Relaxed surfaces of LiFeP2O7 (C2)

Miller indices refer to the conventional cell with roughly a = 6.5 Å, b = 8.2 Å, c = 4.5 Å, beta = 103.0°. A slab's termination, or an adsorbate's site, needn't be the most stable one. Unless it was free, the lattice is the bulk crystal's, which may come from another functional.

A (110) slab (6 Fe, 6 Li, 42 O and 12 P atoms), relaxed in r2SCAN+U with the first 22 atoms held:
66
Lattice="5.2103 0 0 1.3337 8.9241 0 0 0 28.0083" pbc="T T F"
O 2.967 2.412 12.068
O 3.634 6.874 12.068
O 1.169 0.265 12.216
O 1.836 4.727 12.216
Li 4.823 1.615 12.547
Li 5.49 6.077 12.547
P 2.409 3.522 12.955
P 3.075 7.984 12.955
O 3.733 4.059 13.671
O 4.4 8.521 13.671
O 1.414 3.016 13.972
O 2.081 7.478 13.972
O 4.737 1.108 14.559
O 5.404 5.57 14.559
P 3.564 0.257 15.038
P 4.231 4.719 15.038
O 2.465 1.076 15.672
Fe 0.865 2.207 15.67
O 3.132 5.538 15.672
Fe 1.532 6.669 15.67
O 4.596 3.545 15.94
O 5.263 8.007 15.94
O 4.409 1.498 7.141
O 2.771 3.464 7.087
O 5.076 5.959 7.14
O 3.438 7.926 7.087
Li 0.627 0.216 7.498
Li 1.294 4.678 7.497
P 3.634 2.536 7.892
P 4.302 6.998 7.891
O 4.785 3.448 8.605
O 5.453 7.909 8.604
O 2.787 1.955 9.022
O 3.455 6.416 9.022
O 0.757 0.122 9.572
O 1.424 4.584 9.573
P 5.39 3.813 10.024
P 6.057 8.274 10.023
Fe 2.04 1.235 10.655
Fe 2.707 5.697 10.655
O 3.713 0.169 10.808
O 0.513 2.55 10.815
O 4.381 4.632 10.81
O 1.18 7.012 10.815
O 1.839 3.378 17.052
O 2.506 7.84 17.052
O 5.274 1.24 17.274
O 5.941 5.702 17.274
Li 3.7 2.691 17.56
Li 4.367 7.153 17.56
P 1.192 4.422 17.951
P 1.859 8.884 17.951
O 5.272 3.853 18.79
O 5.939 8.315 18.79
O 1.74 0.329 18.917
O 2.407 4.791 18.917
O 3.221 2.118 19.661
O 3.888 6.58 19.661
P 2.201 1.129 20.217
P 2.867 5.591 20.217
Fe 4.718 3.082 20.474
Fe 5.384 7.544 20.474
O 0.975 1.8 20.835
O 1.642 6.262 20.835
O 2.88 0.102 21.119
O 3.547 4.564 21.119

A (20-1) slab (8 Fe, 8 Li, 56 O and 16 P atoms), relaxed in r2SCAN+U with the first 38 atoms held:
88
Lattice="8.1259 0 0 0 9.8072 0 0 0 25.8049" pbc="T T F"
O 6.82 1.89 11.192
O 2.758 6.793 11.192
O 8.03 4.058 11.346
O 3.967 8.961 11.346
Li 2.392 0.52 11.444
Fe 5.442 0.52 11.444
P 0.037 2.541 11.425
Fe 1.379 5.424 11.444
Li 6.455 5.424 11.444
P 4.1 7.444 11.425
O 3.967 1.886 11.542
P 4.1 3.403 11.464
O 8.03 6.789 11.542
P 0.037 8.306 11.464
O 2.758 4.054 11.697
O 6.82 8.957 11.697
O 5.209 4.01 12.317
O 1.147 8.914 12.317
O 0.566 2.241 12.902
O 4.629 7.145 12.902
O 5.209 0.472 13.488
O 1.147 5.376 13.488
O 2.758 0.429 14.108
O 6.82 5.332 14.108
P 4.1 1.08 14.341
O 3.967 2.597 14.263
P 0.037 5.983 14.341
O 8.03 7.5 14.263
P 0.037 1.942 14.38
Li 2.392 3.962 14.361
Fe 5.442 3.962 14.361
P 4.1 6.845 14.38
Fe 1.379 8.866 14.361
Li 6.455 8.866 14.361
O 8.03 0.425 14.458
O 3.967 5.328 14.458
O 6.82 2.593 14.613
O 2.758 7.496 14.613
O 0.54 5.323 7.097
O 5.212 3.025 7.694
Li 1.989 6.464 7.679
O 1.208 8.175 7.667
O 4.203 5.351 8.128
O 0.035 0.551 8.232
Li 6.635 1.988 8.237
O 2.786 3.232 8.309
O 4.133 8.174 8.338
O 6.861 8.156 8.314
P 4.2 3.824 8.426
P 0.12 8.808 8.439
O 0.016 3.27 8.498
P 0.163 4.847 8.451
Fe 1.392 1.982 8.686
Fe 5.626 6.669 8.657
O 2.786 0.463 8.933
P 4.058 9.53 8.918
O 6.895 5.349 8.959
O 5.286 0.438 9.374
O 1.225 5.34 9.468
O 4.601 3.762 10
O 0.541 8.698 10.013
O 1.16 1.893 10.613
O 5.215 6.865 10.569
O 1.152 2.521 15.236
O 5.223 7.494 15.192
O 4.604 0.688 15.792
O 0.538 5.624 15.804
O 5.288 4.046 16.337
O 1.223 8.948 16.431
O 2.832 4.037 16.846
O 6.849 8.923 16.871
P 8.121 9.663 16.886
Fe 1.563 2.718 17.148
Fe 5.455 7.404 17.119
O 4.079 6.116 17.307
P 4.183 0.578 17.366
P 4.226 4.539 17.354
P 0.137 5.562 17.379
O 0.07 1.212 17.467
O 2.798 1.23 17.491
O 6.849 6.154 17.496
Li 2.572 7.398 17.568
O 4.098 8.835 17.573
O 0.14 4.035 17.676
O 5.271 1.211 18.137
Li 6.052 2.922 18.125
O 1.149 6.361 18.111
O 4.603 4.063 18.708

A (132) slab (14 Fe, 14 Li, 98 O and 28 P atoms), relaxed in r2SCAN+U with the first 66 atoms held:
154
Lattice="10.5954 0 0 4.8764 13.9291 0 0 0 26.1187" pbc="T T F"
O 4.749 3.33 11.134
O 2.163 5.02 11.112
O 7.187 10.295 11.134
O 4.602 11.984 11.112
O 8.516 3.625 11.175
O 10.954 10.589 11.175
O 11.184 3.193 11.33
O 13.622 10.157 11.33
Fe 9.566 1.926 11.427
P 11.212 4.718 11.375
Fe 12.004 8.891 11.427
P 13.65 11.683 11.375
P 3.304 6.081 11.465
P 5.742 13.046 11.465
Li 2.372 2.171 11.625
Li 4.81 9.135 11.625
O 0.275 0.487 11.692
O 2.713 7.452 11.692
O 3.46 0.401 11.819
O 7.77 0.993 11.794
O 5.898 7.366 11.819
O 10.208 7.958 11.794
O 5.75 -0.001 12.687
O 10.774 5.274 12.709
O 3.946 5.569 12.75
O 8.188 6.963 12.687
O 13.212 12.239 12.709
O 6.384 12.533 12.75
O 6.613 5.137 12.905
P 6.641 6.662 12.95
O 9.052 12.101 12.905
P 9.08 13.627 12.95
P 6.891 1.061 13.04
Fe 4.996 3.87 13.002
P 9.329 8.025 13.04
Fe 7.434 10.834 13.002
Li 8.397 4.114 13.2
Li 10.835 11.079 13.2
O 6.3 2.431 13.267
O 8.738 9.396 13.267
O 9.485 2.345 13.394
O 3.2 2.937 13.369
O 11.923 9.309 13.394
O 5.638 9.901 13.369
O 3.765 0.253 14.283
O 7.533 0.548 14.325
O 1.18 1.943 14.262
O 6.204 7.218 14.283
O 9.971 7.512 14.325
O 3.618 8.907 14.262
O 10.2 0.116 14.48
P 10.228 1.641 14.524
O 12.638 7.08 14.48
P 12.666 8.606 14.524
P 2.321 3.004 14.615
Fe 11.021 5.814 14.576
P 4.759 9.969 14.615
Fe 13.459 12.778 14.576
O 1.729 4.375 14.841
Li 3.826 6.058 14.775
O 4.167 11.339 14.841
Li 6.265 13.023 14.775
O 9.225 4.88 14.943
O 11.663 11.845 14.943
O 4.914 4.288 14.969
O 7.352 11.253 14.969
O 9.005 1.395 7.047
O 11.466 8.393 7.047
O 2.881 0.77 7.856
O 5.314 7.715 7.86
O 1.221 2.953 8.019
O 11.64 6.028 7.972
O 3.657 9.903 8.017
O 14.114 12.97 7.99
P 9.486 0.597 8.17
P 11.92 7.575 8.166
O 0.519 0.541 8.261
O 2.952 7.492 8.272
P 1.736 1.567 8.462
Fe 10.7 4.48 8.467
Li 3.668 5.247 8.535
P 4.171 8.52 8.464
Fe 13.141 11.434 8.47
Li 6.074 12.197 8.544
O 4.434 3.568 8.645
O 6.867 10.528 8.645
O 8.857 4.05 8.679
O 11.296 11.017 8.679
O 6.757 3.037 9.535
O 9.194 10.005 9.533
O 9.061 1.069 9.582
O 11.493 8.04 9.58
O 5.129 1.307 9.685
P 5.145 2.859 9.736
O 7.57 8.271 9.686
P 7.583 9.824 9.736
Fe 3.557 0.126 9.828
Fe 5.998 7.089 9.831
O 2.179 1.654 9.92
P 7.867 4.126 9.857
O 7.203 5.488 9.942
O 4.619 8.616 9.92
P 10.305 11.093 9.858
O 9.641 12.455 9.943
Li 7.128 0.677 10.014
Li 9.566 7.638 10.016
O 10.484 5.358 10.209
O 4.22 5.99 10.245
O 12.92 12.32 10.21
O 6.655 12.955 10.242
O 7.189 3.894 15.803
O 9.627 10.858 15.803
O 9.892 2.226 15.879
O 2.972 2.495 15.879
O 12.33 9.191 15.879
O 5.41 9.459 15.879
Fe 4.03 0.841 16.08
O 5.585 2.065 16.131
Fe 6.468 7.805 16.081
O 8.023 9.029 16.131
Li 7.029 0.716 16.245
P 5.638 3.622 16.155
P 8.354 4.9 16.21
Li 9.467 7.681 16.245
P 8.076 10.587 16.155
P 10.793 11.865 16.21
O 7.817 6.306 16.495
O 10.891 6.367 16.477
O 10.255 13.271 16.495
O 13.329 13.332 16.478
O 2.49 0.133 16.914
O 4.928 7.097 16.914
O 2.665 6.349 17.226
O 5.103 13.314 17.226
Fe 10.582 3.125 17.449
O 9.022 4.285 17.437
Fe 13.021 10.089 17.449
O 11.461 11.249 17.437
O 5.308 4.165 17.49
O 7.746 11.129 17.49
P 11.742 6.027 17.726
P 14.181 12.991 17.726
O 11.784 4.475 17.851
O 14.223 11.44 17.851
P 1.375 0.207 17.991
P 3.813 7.171 17.991
O 0.87 1.645 18.18
O 3.308 8.609 18.18
O 11.386 6.793 18.92
O 13.825 13.757 18.921
Li 4.879 4.844 19.079
Li 7.318 11.81 19.079
O 4.208 6.506 19.256
O 6.646 13.471 19.257

A (021) slab (8 Fe, 8 Li, 56 O and 16 P atoms, net moment 0.5 μB), relaxed in r2SCAN+U with the first 40 atoms held:
88
Lattice="6.5236 0 0 2.1303 11.9545 0 0 0 26.5097" pbc="T T F"
O 4.868 1.77 11.228
O 2.671 7.747 11.228
O 2.663 2.9 11.372
O 6.99 8.877 11.372
P 1.208 2.251 11.493
Li 3.195 5.749 11.523
P 5.535 8.228 11.493
Li 7.522 11.727 11.523
O 4.609 4.262 11.844
O 2.413 10.24 11.844
O 1.291 0.836 12.011
P 4.118 2.829 12.029
O 5.618 6.813 12.011
P 1.921 8.806 12.029
Fe 6.457 5.06 12.266
Fe 4.261 11.038 12.266
O 6.982 3.13 12.489
O 4.785 9.107 12.489
O 1.782 5.542 13.03
O 6.109 11.52 13.03
O 4.035 2.42 13.48
O 1.838 8.398 13.48
O 5.933 4.985 14.208
O 3.736 10.963 14.208
O 5.925 0.139 14.352
O 3.728 6.116 14.352
Li 6.457 2.988 14.503
P 2.273 5.467 14.473
Li 4.261 8.965 14.503
P 6.6 11.444 14.473
O 1.347 1.501 14.824
O 5.674 7.478 14.824
P 0.856 0.067 15.009
O 2.356 4.051 14.991
P 5.183 6.045 15.009
O 6.683 10.028 14.991
Fe 3.195 2.299 15.246
Fe 7.522 8.276 15.246
O 3.72 0.368 15.469
O 1.523 6.345 15.469
O 4.036 5.272 7.094
O 8.363 11.247 7.093
O 1.72 4.413 8.379
P 4.584 5.039 8.448
O 6.062 5.645 8.429
O 6.051 10.391 8.376
P 2.389 11.016 8.448
O 3.867 11.62 8.425
Li 2.607 2.795 8.607
Li 6.931 8.771 8.613
O 3.708 0.99 8.791
O 1.51 6.966 8.794
O 4.675 3.545 8.886
O 2.479 9.522 8.887
P 5.319 11.493 9.048
P 0.99 5.515 9.05
Fe 5.412 1.779 9.376
Fe 3.215 7.755 9.377
O 3.884 5.878 9.559
O 8.213 11.857 9.557
O 0.703 2.341 10.057
O 5.03 8.317 10.056
O 7.384 5.291 10.567
O 5.188 11.268 10.564
O 4.993 2.774 16.018
O 2.816 8.697 16.002
O 5.074 5.66 16.477
O 2.903 11.65 16.473
O 2.721 2.178 17.224
O 7.072 8.158 17.21
O 4.805 9.031 17.226
O 6.986 3.116 17.254
Li 3.493 0.336 17.473
P 5.486 2.671 17.466
Li 1.314 6.374 17.469
P 3.306 8.627 17.454
O 5.392 1.251 18.027
O 2.255 4.583 17.958
Fe 3.964 5.355 17.961
O 3.22 7.174 18.008
Fe 8.288 11.311 17.975
P 1.828 3.058 18.113
P 6.153 9.001 18.126
O 6.533 10.519 18.056
O 4.865 3.725 18.404
O 2.684 9.633 18.404
O 5.922 8.412 19.446
O 1.623 2.599 19.483

A (11-1) slab (6 Fe, 6 Li, 42 O and 12 P atoms), relaxed in r2SCAN+U with the first 24 atoms held:
66
Lattice="5.2103 0 0 -1.6241 12.2209 0 0 0 26.0692" pbc="T T F"
O 1.986 0.696 11.086
O 3.78 6.807 11.086
O 1.508 5.878 11.7
O 3.301 11.988 11.7
P -0.342 3.397 12.138
P 1.451 9.508 12.138
O 3.874 2.274 12.309
O 0.457 8.385 12.309
Fe 3.325 0.42 12.623
Fe -0.092 6.53 12.623
O 4.296 4.694 12.698
O 0.878 10.805 12.698
O 0.982 3.12 12.988
O 2.775 9.231 12.988
O 1.846 0.969 13.874
O 3.639 7.079 13.874
Li 2.74 5.2 13.993
Li -0.677 11.311 13.993
P 1.48 2.382 14.315
P 3.273 8.492 14.315
O 0.883 6.051 14.37
O 2.676 12.161 14.37
O 2.653 3.263 14.736
O -0.764 9.373 14.736
O 4.805 1.036 7.008
O 1.297 7.041 7.002
P 4.238 0.931 8.343
P 0.773 7.011 8.359
O -0.087 5.745 8.719
O 1.726 11.935 8.679
O 3.597 2.302 8.859
O 0.142 8.344 8.883
Fe 1.027 10.183 9.101
Fe 4.41 4.063 9.153
O 0.26 0.845 9.441
O 2.046 6.896 9.413
O -0.579 10.746 10.039
O 2.855 4.618 10.074
Li 2.156 2.506 10.319
Li 3.963 8.708 10.367
P 2.547 6.042 10.62
P -0.87 12.141 10.614
O 0.215 3.498 10.706
O 2.011 9.587 10.716
O 0.36 2.405 15.323
O 2.168 8.497 15.335
O 4.245 4.998 15.763
P 0.248 5.926 15.763
P 2.235 11.987 15.817
O 1.084 11.011 15.926
Fe 3.97 3.068 16.244
Fe 0.516 9.139 16.206
O -0.033 7.254 16.426
O 3.491 1.094 16.5
O 3.541 11.427 16.478
O 1.38 5.194 16.628
O 2.411 3.146 17.574
O -0.456 9.681 17.74
Li 2.149 1.173 17.865
O -0.089 3.617 17.943
P 1.333 4.215 17.902
P -1.29 10.945 18.02
O -0.515 12.092 18.59
O 2.631 10.612 18.706
Li 3.617 4.318 19.058
O 1.776 4.928 19.13
